Relaxed structures from a DFT study of the reaction Mo(CO)6 → Mo(CO)5* + CO* (dissociative adsorption) on bare Al(111)

They can include metastable forms and reference structures, such as a clean host or a free molecule. Learned potentials proposed many of the starting structures, and made any amorphous part.

A slab (Al64C6MoO6), relaxed in r2SCAN+rVV10 with the first 32 atoms held:
77
Lattice="11.281 0 0 -5.6405 9.7696 0 0 0 27.5" pbc="T T F"
Al 0 1.628 6
Al 2.82 1.628 6
Al 5.641 1.628 6
Al 8.461 1.628 6
Al -1.41 4.071 6
Al 1.41 4.071 6
Al 4.23 4.071 6
Al 7.051 4.071 6
Al -2.82 6.513 6
Al 0 6.513 6
Al 2.82 6.513 6
Al 5.641 6.513 6
Al -4.23 8.956 6
Al -1.41 8.956 6
Al 1.41 8.956 6
Al 4.23 8.956 6
Al 1.41 0.814 8.303
Al 4.23 0.814 8.303
Al 7.051 0.814 8.303
Al 9.871 0.814 8.303
Al 0 3.257 8.303
Al 2.82 3.257 8.303
Al 5.64 3.257 8.303
Al 8.461 3.257 8.303
Al -1.41 5.699 8.303
Al 1.41 5.699 8.303
Al 4.23 5.699 8.303
Al 7.051 5.699 8.303
Al -2.82 8.141 8.303
Al 0 8.141 8.303
Al 2.82 8.141 8.303
Al 5.641 8.141 8.303
Al 2.802 0.02 10.608
Al 5.637 0.009 10.561
Al 8.471 0 10.585
Al 11.268 0 10.64
Al -1.392 2.438 10.582
Al 1.413 2.409 10.62
Al 4.219 2.438 10.584
Al 7.05 2.452 10.566
Al -0.005 4.886 10.559
Al 2.829 4.88 10.554
Al 5.646 4.881 10.574
Al 8.459 4.885 10.58
Al -4.226 7.341 10.58
Al -1.415 7.326 10.572
Al 1.411 7.331 10.569
Al 4.235 7.346 10.586
Al 8.427 1.665 12.849
Al 1.416 4.105 12.825
Al 5.65 6.459 12.843
Al 5.65 1.63 12.861
Al -1.41 4.087 12.895
Al 4.234 4.074 12.881
Al 7.057 4.072 12.889
Al -2.803 6.494 12.902
Al -0.002 6.515 12.868
Al 2.801 6.494 12.867
Al -4.119 8.905 12.94
Al -1.384 8.945 12.859
Al 1.379 8.953 12.882
Al 0.025 1.748 13.012
Al 4.106 8.901 13.022
Al 2.881 1.677 13.05
C 0.226 0.09 14.153
O 4.777 9.19 14.653
C 3.526 1.031 15.839
Mo 1.501 1.209 15.943
C 1.634 3.24 15.863
O 4.664 0.95 16.009
O 1.725 4.378 16.02
C -4.226 8.954 16.351
C -0.487 1.487 16.462
O -4.249 7.845 16.619
O 9.731 1.695 16.817
C 1.908 1.496 17.858
O 2.131 1.655 18.972

A slab (Al64C6MoO6), relaxed in r2SCAN+rVV10 with the first 32 atoms held:
77
Lattice="11.281 0 0 -5.6405 9.7696 0 0 0 27.5" pbc="T T F"
Al 0 1.628 6
Al 2.82 1.628 6
Al 5.641 1.628 6
Al 8.461 1.628 6
Al -1.41 4.071 6
Al 1.41 4.071 6
Al 4.23 4.071 6
Al 7.051 4.071 6
Al -2.82 6.513 6
Al 0 6.513 6
Al 2.82 6.513 6
Al 5.641 6.513 6
Al -4.23 8.956 6
Al -1.41 8.956 6
Al 1.41 8.956 6
Al 4.23 8.956 6
Al 1.41 0.814 8.303
Al 4.23 0.814 8.303
Al 7.051 0.814 8.303
Al 9.871 0.814 8.303
Al 0 3.257 8.303
Al 2.82 3.257 8.303
Al 5.64 3.257 8.303
Al 8.461 3.257 8.303
Al -1.41 5.699 8.303
Al 1.41 5.699 8.303
Al 4.23 5.699 8.303
Al 7.051 5.699 8.303
Al -2.82 8.141 8.303
Al 0 8.141 8.303
Al 2.82 8.141 8.303
Al 5.641 8.141 8.303
Al 5.644 -0.001 10.591
Al 11.278 -0.001 10.591
Al 1.407 2.444 10.578
Al 4.233 2.444 10.577
Al 7.052 2.441 10.589
Al 9.87 2.441 10.589
Al 0.001 4.885 10.587
Al 2.82 4.887 10.587
Al 5.64 4.885 10.587
Al 8.461 4.881 10.578
Al -1.407 7.328 10.58
Al 1.412 7.329 10.591
Al 4.229 7.329 10.591
Al 7.047 7.328 10.581
Al -2.82 9.767 10.58
Al 2.82 9.769 10.592
Al 0.001 1.628 12.904
Al 2.82 1.63 12.87
Al 5.64 1.628 12.903
Al 8.461 1.627 12.91
Al -1.41 4.07 12.9
Al 1.411 4.071 12.9
Al 4.23 4.071 12.9
Al 7.05 4.07 12.9
Al -2.82 6.511 12.871
Al 0 6.513 12.903
Al 2.82 6.514 12.909
Al 5.641 6.513 12.904
Al -4.23 8.956 12.903
Al -1.41 8.956 12.901
Al 1.41 8.956 12.915
Al 4.23 8.956 12.915
O 2.835 1.603 16.122
O -2.795 6.526 16.129
C 2.811 0.7 16.823
C -2.824 7.43 16.827
O 5.218 8.943 17.978
C -4.927 8.947 18.079
Mo -2.873 8.952 18.202
C -0.817 8.957 18.214
O 0.323 8.959 18.188
C 2.717 0.615 19.675
C -2.914 7.523 19.678
O 2.693 1.399 20.504
O -2.935 6.741 20.509

A slab (Al64C6MoO6), relaxed in r2SCAN+rVV10 with the first 32 atoms held:
77
Lattice="11.281 0 0 -5.6405 9.7696 0 0 0 27.5" pbc="T T F"
Al 0 1.628 6
Al 2.82 1.628 6
Al 5.641 1.628 6
Al 8.461 1.628 6
Al -1.41 4.071 6
Al 1.41 4.071 6
Al 4.23 4.071 6
Al 7.051 4.071 6
Al -2.82 6.513 6
Al 0 6.513 6
Al 2.82 6.513 6
Al 5.641 6.513 6
Al -4.23 8.956 6
Al -1.41 8.956 6
Al 1.41 8.956 6
Al 4.23 8.956 6
Al 1.41 0.814 8.303
Al 4.23 0.814 8.303
Al 7.051 0.814 8.303
Al 9.871 0.814 8.303
Al 0 3.257 8.303
Al 2.82 3.257 8.303
Al 5.64 3.257 8.303
Al 8.461 3.257 8.303
Al -1.41 5.699 8.303
Al 1.41 5.699 8.303
Al 4.23 5.699 8.303
Al 7.051 5.699 8.303
Al -2.82 8.141 8.303
Al 0 8.141 8.303
Al 2.82 8.141 8.303
Al 5.641 8.141 8.303
Al 0 0.001 10.585
Al 2.821 -0.001 10.582
Al 5.643 0 10.588
Al 8.46 0 10.586
Al -1.41 2.442 10.589
Al 1.409 2.444 10.583
Al 4.233 2.444 10.58
Al 7.052 2.443 10.589
Al -2.819 4.882 10.582
Al 0.001 4.885 10.588
Al 2.821 4.886 10.588
Al 5.641 4.885 10.59
Al -4.232 7.327 10.583
Al -1.407 7.327 10.58
Al 1.412 7.328 10.589
Al 4.23 7.327 10.586
Al 0.003 1.628 12.904
Al 2.822 1.63 12.88
Al 5.642 1.629 12.902
Al 8.463 1.628 12.906
Al -1.408 4.07 12.904
Al 1.412 4.071 12.905
Al 4.232 4.072 12.903
Al 7.052 4.071 12.905
Al -2.819 6.511 12.88
Al 0.001 6.513 12.902
Al 2.822 6.514 12.907
Al 5.643 6.515 12.905
Al -4.227 8.955 12.902
Al -1.409 8.956 12.898
Al 1.411 8.956 12.908
Al 4.231 8.956 12.894
O 3.119 1.543 16.241
O -2.605 6.616 16.249
O 4.734 9.04 16.365
C 2.651 0.692 16.844
C -3.041 7.485 16.847
C 5.724 9.02 16.934
Mo -3.809 8.989 18.018
C -2.073 8.96 19.114
C 1.077 0.678 19.252
C 6.668 7.557 19.253
O -1.103 8.945 19.716
O 0.66 1.484 19.944
O 6.226 6.765 19.945

A slab (Al64C6MoO6), relaxed in r2SCAN+rVV10 with the first 32 atoms held:
77
Lattice="11.281 0 0 -5.6405 9.7696 0 0 0 27.5" pbc="T T F"
Al 0 1.628 6
Al 2.82 1.628 6
Al 5.64 1.628 6
Al 8.461 1.628 6
Al -1.41 4.071 6
Al 1.41 4.071 6
Al 4.23 4.071 6
Al 7.051 4.071 6
Al -2.82 6.513 6
Al 0 6.513 6
Al 2.82 6.513 6
Al 5.64 6.513 6
Al -4.23 8.956 6
Al -1.41 8.956 6
Al 1.41 8.956 6
Al 4.23 8.956 6
Al 1.41 0.814 8.303
Al 4.23 0.814 8.303
Al 7.051 0.814 8.303
Al 9.871 0.814 8.303
Al 0 3.257 8.303
Al 2.82 3.257 8.303
Al 5.64 3.257 8.303
Al 8.461 3.257 8.303
Al -1.41 5.699 8.303
Al 1.41 5.699 8.303
Al 4.23 5.699 8.303
Al 7.051 5.699 8.303
Al -2.82 8.141 8.303
Al 0 8.141 8.303
Al 2.82 8.141 8.303
Al 5.64 8.141 8.303
Al -0.001 0 10.59
Al 2.82 -0.001 10.584
Al 5.64 0.001 10.583
Al 8.463 0.001 10.583
Al -1.41 2.442 10.589
Al 1.408 2.444 10.583
Al 4.231 2.444 10.583
Al 7.051 2.443 10.589
Al 0 4.884 10.589
Al 2.82 4.885 10.589
Al 5.64 4.885 10.589
Al 8.46 4.882 10.582
Al -1.409 7.327 10.583
Al 1.411 7.325 10.583
Al 4.231 7.327 10.589
Al 7.049 7.327 10.583
Al 0.001 1.628 12.905
Al 2.82 1.63 12.885
Al 5.64 1.627 12.903
Al 8.461 1.628 12.905
Al -1.41 4.07 12.904
Al 1.41 4.071 12.906
Al 4.23 4.07 12.905
Al 7.05 4.07 12.905
Al -2.821 6.511 12.883
Al 0 6.513 12.902
Al 2.821 6.513 12.905
Al 5.641 6.513 12.905
Al -4.229 8.955 12.903
Al -1.41 8.955 12.902
Al 1.412 8.955 12.884
Al 4.231 8.955 12.906
O 2.895 1.473 16.276
O -2.726 6.59 16.256
O 1.292 8.931 16.276
C 3.385 0.625 16.862
C -2.243 7.438 16.851
C 0.313 8.924 16.864
Mo -1.398 8.915 18.003
C 5.076 0.593 19.199
C -0.566 7.462 19.193
C -3.075 8.911 19.19
O 5.54 1.394 19.866
O -0.105 6.659 19.859
O -4.005 8.908 19.851

A slab (Al64C6MoO6), relaxed in r2SCAN+rVV10 with the first 32 atoms held:
77
Lattice="11.281 0 0 -5.6405 9.7696 0 0 0 27.5" pbc="T T F"
Al 0 1.628 6
Al 2.82 1.628 6
Al 5.641 1.628 6
Al 8.461 1.628 6
Al -1.41 4.071 6
Al 1.41 4.071 6
Al 4.23 4.071 6
Al 7.051 4.071 6
Al -2.82 6.513 6
Al 0 6.513 6
Al 2.82 6.513 6
Al 5.641 6.513 6
Al -4.23 8.956 6
Al -1.41 8.956 6
Al 1.41 8.956 6
Al 4.23 8.956 6
Al 1.41 0.814 8.303
Al 4.23 0.814 8.303
Al 7.051 0.814 8.303
Al 9.871 0.814 8.303
Al 0 3.257 8.303
Al 2.82 3.257 8.303
Al 5.64 3.257 8.303
Al 8.461 3.257 8.303
Al -1.41 5.699 8.303
Al 1.41 5.699 8.303
Al 4.23 5.699 8.303
Al 7.051 5.699 8.303
Al -2.82 8.141 8.303
Al 0 8.141 8.303
Al 2.82 8.141 8.303
Al 5.641 8.141 8.303
Al 0.023 0.013 10.641
Al 2.795 0.015 10.644
Al 5.639 0.019 10.563
Al 8.461 0.006 10.566
Al -1.391 2.436 10.571
Al 1.406 2.417 10.637
Al 4.223 2.426 10.575
Al 7.036 2.441 10.577
Al -2.819 4.886 10.576
Al -0.004 4.881 10.574
Al 2.816 4.88 10.563
Al 5.643 4.883 10.572
Al -4.229 7.346 10.578
Al -1.416 7.322 10.562
Al 1.409 7.323 10.57
Al 4.235 7.329 10.564
Al 1.401 4.09 12.85
Al -1.387 8.948 12.82
Al 4.21 8.95 12.846
Al 8.467 1.631 12.857
Al -1.406 4.078 12.871
Al 4.223 4.076 12.853
Al 7.056 4.081 12.874
Al -2.819 6.522 12.888
Al 0 6.514 12.876
Al 2.818 6.513 12.875
Al 5.64 6.517 12.87
Al 1.412 8.952 12.862
Al 0.002 1.626 13.029
Al 2.814 1.628 13.029
Al 5.64 1.634 12.962
Al -4.231 8.947 13.048
C 5.818 1.722 14.96
Mo 1.426 0.774 15.603
C -0.301 1.867 15.784
C 2.523 2.493 15.813
C 5.967 8.828 15.842
C -2.515 9.429 15.866
O 5.892 1.756 16.1
O -1.236 2.447 16.118
O 3.111 3.424 16.138
O 5.374 7.904 16.174
O -1.596 8.817 16.175
C 1.401 0.812 17.588
O 1.384 0.836 18.732

A slab (Al64C6MoO6), relaxed in r2SCAN+rVV10 with the first 32 atoms held:
77
Lattice="11.281 0 0 -5.6405 9.7696 0 0 0 27.5" pbc="T T F"
Al 0 1.628 6
Al 2.82 1.628 6
Al 5.641 1.628 6
Al 8.461 1.628 6
Al -1.41 4.071 6
Al 1.41 4.071 6
Al 4.23 4.071 6
Al 7.051 4.071 6
Al -2.82 6.513 6
Al 0 6.513 6
Al 2.82 6.513 6
Al 5.641 6.513 6
Al -4.23 8.956 6
Al -1.41 8.956 6
Al 1.41 8.956 6
Al 4.23 8.956 6
Al 1.41 0.814 8.303
Al 4.23 0.814 8.303
Al 7.051 0.814 8.303
Al 9.871 0.814 8.303
Al 0 3.257 8.303
Al 2.82 3.257 8.303
Al 5.64 3.257 8.303
Al 8.461 3.257 8.303
Al -1.41 5.699 8.303
Al 1.41 5.699 8.303
Al 4.23 5.699 8.303
Al 7.051 5.699 8.303
Al -2.82 8.141 8.303
Al 0 8.141 8.303
Al 2.82 8.141 8.303
Al 5.641 8.141 8.303
Al 8.461 0.009 10.58
Al -1.412 2.446 10.572
Al 1.425 2.432 10.575
Al 4.216 2.432 10.575
Al 7.052 2.446 10.572
Al -2.82 4.901 10.58
Al -0.009 4.887 10.559
Al 2.82 4.891 10.561
Al 5.65 4.887 10.559
Al -4.206 7.337 10.637
Al -1.435 7.337 10.637
Al 1.411 7.34 10.567
Al 4.23 7.34 10.568
Al -5.621 9.764 10.579
Al -2.82 9.755 10.642
Al -0.02 9.764 10.579
Al 1.402 4.098 12.849
Al 4.238 4.098 12.849
Al 0.021 6.517 12.831
Al 5.619 6.517 12.831
Al 0.001 1.638 12.861
Al 5.639 1.638 12.861
Al 8.461 1.635 12.885
Al 2.82 1.654 12.946
Al -1.414 4.076 12.873
Al 7.054 4.076 12.872
Al 2.82 6.53 12.881
Al 1.41 8.961 12.887
Al 4.23 8.961 12.887
Al -2.82 6.491 13.037
Al -4.228 8.939 13.024
Al -1.412 8.939 13.024
C 2.818 2.33 14.831
Mo -2.82 8.013 15.595
C -4.308 9.41 15.798
C -1.334 9.413 15.799
O 2.817 2.646 15.935
C -1.392 6.564 15.851
C 7.037 6.561 15.85
O 0.509 0.366 16.141
O 5.129 0.37 16.141
O -0.623 5.776 16.171
O 6.27 5.771 16.172
C -2.82 8.065 17.581
O -2.821 8.099 18.725

A slab (Al64C6MoO6), relaxed in r2SCAN+rVV10 with the first 32 atoms held:
77
Lattice="11.281 0 0 -5.6405 9.7696 0 0 0 27.5" pbc="T T F"
Al 0 1.628 6
Al 2.82 1.628 6
Al 5.641 1.628 6
Al 8.461 1.628 6
Al -1.41 4.071 6
Al 1.41 4.071 6
Al 4.23 4.071 6
Al 7.051 4.071 6
Al -2.82 6.513 6
Al 0 6.513 6
Al 2.82 6.513 6
Al 5.641 6.513 6
Al -4.23 8.956 6
Al -1.41 8.956 6
Al 1.41 8.956 6
Al 4.23 8.956 6
Al 1.41 0.814 8.303
Al 4.23 0.814 8.303
Al 7.051 0.814 8.303
Al 9.871 0.814 8.303
Al 0 3.257 8.303
Al 2.82 3.257 8.303
Al 5.64 3.257 8.303
Al 8.461 3.257 8.303
Al -1.41 5.699 8.303
Al 1.41 5.699 8.303
Al 4.23 5.699 8.303
Al 7.051 5.699 8.303
Al -2.82 8.141 8.303
Al 0 8.141 8.303
Al 2.82 8.141 8.303
Al 5.641 8.141 8.303
Al 8.461 0 10.574
Al -1.415 2.451 10.562
Al 1.436 2.452 10.634
Al 4.204 2.453 10.633
Al 7.056 2.45 10.561
Al -2.82 4.893 10.574
Al 0.016 4.868 10.568
Al 2.82 4.857 10.632
Al 5.624 4.868 10.567
Al -4.225 7.341 10.574
Al -1.416 7.341 10.575
Al 1.409 7.321 10.559
Al 4.231 7.321 10.559
Al -5.634 9.767 10.561
Al -0.007 9.767 10.561
Al 2.82 -0.001 10.659
Al -0.043 1.642 12.819
Al 5.682 1.642 12.819
Al 0.006 6.514 12.85
Al 2.82 6.525 12.839
Al 8.46 1.639 12.87
Al -1.407 4.075 12.882
Al 7.046 4.074 12.881
Al -2.821 6.492 12.854
Al 5.635 6.514 12.85
Al -4.297 8.975 12.934
Al -1.345 8.974 12.933
Al 1.425 8.954 12.874
Al 4.214 8.953 12.874
Al 2.82 1.644 13.034
Al 1.407 4.065 13.025
Al 4.233 4.065 13.025
C -2.822 8.842 14.465
Mo 2.819 3.253 15.579
O -2.82 8.75 15.644
C 1.355 1.833 15.835
C 4.283 1.834 15.833
C 1.382 4.699 15.773
C 4.254 4.7 15.773
O 0.54 1.09 16.143
O 5.101 1.093 16.14
O 0.611 5.486 16.097
O 5.025 5.487 16.099
C 2.821 3.286 17.568
O 2.823 3.309 18.712

A slab (Al64C6MoO6), relaxed in r2SCAN+rVV10 with the first 32 atoms held:
77
Lattice="11.281 0 0 -5.6405 9.7696 0 0 0 27.5" pbc="T T F"
Al 0 1.628 6
Al 2.82 1.628 6
Al 5.64 1.628 6
Al 8.461 1.628 6
Al -1.41 4.071 6
Al 1.41 4.071 6
Al 4.23 4.071 6
Al 7.051 4.071 6
Al -2.82 6.513 6
Al 0 6.513 6
Al 2.82 6.513 6
Al 5.64 6.513 6
Al -4.23 8.956 6
Al -1.41 8.956 6
Al 1.41 8.956 6
Al 4.23 8.956 6
Al 1.41 0.814 8.303
Al 4.23 0.814 8.303
Al 7.051 0.814 8.303
Al 9.871 0.814 8.303
Al 0 3.257 8.303
Al 2.82 3.257 8.303
Al 5.64 3.257 8.303
Al 8.461 3.257 8.303
Al -1.41 5.699 8.303
Al 1.41 5.699 8.303
Al 4.23 5.699 8.303
Al 7.051 5.699 8.303
Al -2.82 8.141 8.303
Al 0 8.141 8.303
Al 2.82 8.141 8.303
Al 5.64 8.141 8.303
Al 8.462 0.004 10.583
Al -1.411 2.445 10.573
Al 4.234 2.439 10.565
Al 7.057 2.442 10.576
Al 1.411 2.453 10.568
Al -2.823 4.908 10.576
Al 0.006 4.88 10.565
Al 2.81 4.879 10.575
Al 5.65 4.888 10.563
Al -4.204 7.342 10.649
Al -1.437 7.342 10.64
Al 1.411 7.331 10.573
Al 4.235 7.334 10.567
Al -2.821 9.739 10.637
Al -5.623 9.756 10.57
Al -0.015 9.757 10.576
Al 0.001 1.628 12.847
Al 2.83 1.638 12.842
Al 0.023 6.507 12.833
Al 5.626 6.509 12.833
Al 5.649 1.63 12.866
Al 8.463 1.629 12.89
Al -1.413 4.078 12.866
Al 4.245 4.071 12.863
Al 7.058 4.078 12.881
Al 2.828 6.514 12.873
Al 1.413 8.955 12.891
Al 4.237 8.953 12.887
Al 1.416 4.07 12.97
Al -4.231 8.948 13.03
Al -1.406 8.949 13.036
Al -2.821 6.508 13.051
C 1.631 3.914 14.969
Mo -2.84 8.124 15.604
C -1.329 9.497 15.788
C -4.213 9.637 15.782
C -1.476 6.619 15.862
C 6.93 6.762 15.873
O 5.122 0.473 16.119
O 0.689 0.69 16.098
O 1.768 3.807 16.096
O -0.731 5.807 16.183
O 6.11 6.029 16.196
C -2.835 8.183 17.589
O -2.831 8.22 18.733
